Relaxed structures: Pm-3m Ca3SnO(110) on Fm-3m Rb2O(110)

1 cell of Ca3SnO(110) on 1 of Rb2O(110), with [001] along [1-10]; the film is strained by −1.4% and −1.4% in the plane and +0.8% along its normal. The learned potential PET-MAD placed the film on the substrate, for up to three pairs of terminations. DFT then relaxed up to 6 Å on each side of the interface, with the rest of the substrate held and the rest of the film rigid, and the same atoms of each slab alone.

The interface (21 Ca, 15 O, 16 Rb and 7 Sn atoms), relaxed in r2SCAN+rVV10:
59
Lattice="4.7417 0 0 0 6.7058 0 0 0 56" pbc="T T F"
Rb 0.004 1.752 6.862
Rb 4.738 4.96 6.863
O 2.362 3.351 7.226
O 4.736 0 9.175
Rb 2.371 1.66 9.362
Rb 2.368 5.045 9.358
Rb 0 1.676 11.737
O 2.371 3.353 11.737
Rb 0 5.029 11.737
O 0 0 14.107
Rb 2.371 1.676 14.107
Rb 2.371 5.029 14.107
Rb 0 1.676 16.478
O 2.371 3.353 16.478
Rb 0 5.029 16.478
O 0 0 18.849
Rb 2.371 1.676 18.849
Rb 2.371 5.029 18.849
Rb 4.74 5.035 21.163
Rb 4.741 1.715 21.284
O 2.369 3.406 21.266
Rb 2.37 5.354 23.398
O 4.74 0.152 23.593
Rb 2.367 2.045 23.832
Ca 4.739 6.366 25.741
Sn 2.369 4.848 27.176
O 4.739 1.336 27.352
Ca 2.369 1.517 27.411
Ca 4.739 3.222 28.73
Ca 4.739 6.523 29.035
Ca 2.369 4.764 30.626
Sn 2.369 1.464 30.665
O 4.74 4.794 30.653
Ca 4.74 3.116 32.337
Ca 4.74 6.469 32.337
Ca 2.369 1.439 34.051
O 4.74 1.439 34.051
Sn 2.369 4.792 34.051
Ca 4.74 3.116 35.765
Ca 4.74 6.469 35.765
Sn 2.369 1.439 37.479
Ca 2.369 4.792 37.479
O 4.74 4.792 37.479
Ca 4.74 3.116 39.193
Ca 4.74 6.469 39.193
Ca 2.369 1.439 40.907
O 4.74 1.439 40.907
Sn 2.369 4.792 40.907
Ca 4.74 3.116 42.621
Ca 4.74 6.469 42.621
Sn 2.367 1.471 44.304
Ca 2.369 4.762 44.324
O 4.737 4.79 44.292
Ca 4.74 6.542 45.907
Ca 4.741 3.175 46.211
Sn 2.368 4.841 47.674
O 4.734 1.237 47.751
Ca 2.367 1.541 47.822
Ca 4.737 6.107 49.111

The strained slab of Pm-3m Ca3SnO(110) alone (21 Ca, 7 O and 7 Sn atoms), relaxed in r2SCAN+rVV10:
35
Lattice="4.7417 0 0 0 6.7058 0 0 0 38.4" pbc="T T F"
Ca 4.738 6.075 7.587
O 4.737 1.201 8.948
Ca 2.367 1.511 8.886
Sn 2.367 4.812 9.016
Ca 4.738 3.134 10.484
Ca 4.738 6.514 10.77
Sn 2.367 1.453 12.348
Ca 2.367 4.746 12.364
O 4.738 4.767 12.377
Ca 4.738 3.094 14.057
Ca 4.738 6.447 14.057
Ca 2.367 1.418 15.771
O 4.738 1.418 15.771
Sn 2.367 4.771 15.771
Ca 4.738 3.094 17.485
Ca 4.738 6.447 17.485
Sn 2.367 1.418 19.199
Ca 2.367 4.771 19.199
O 4.738 4.771 19.199
Ca 4.738 3.094 20.913
Ca 4.738 6.447 20.913
Ca 2.367 1.418 22.627
O 4.738 1.418 22.627
Sn 2.367 4.771 22.627
Ca 4.738 3.094 24.341
Ca 4.738 6.447 24.341
Sn 2.365 1.449 26.024
Ca 2.366 4.74 26.044
O 4.735 4.768 26.012
Ca 4.738 6.521 27.627
Ca 4.739 3.154 27.931
Sn 2.366 4.819 29.393
O 4.732 1.216 29.471
Ca 2.365 1.52 29.542
Ca 4.735 6.085 30.831
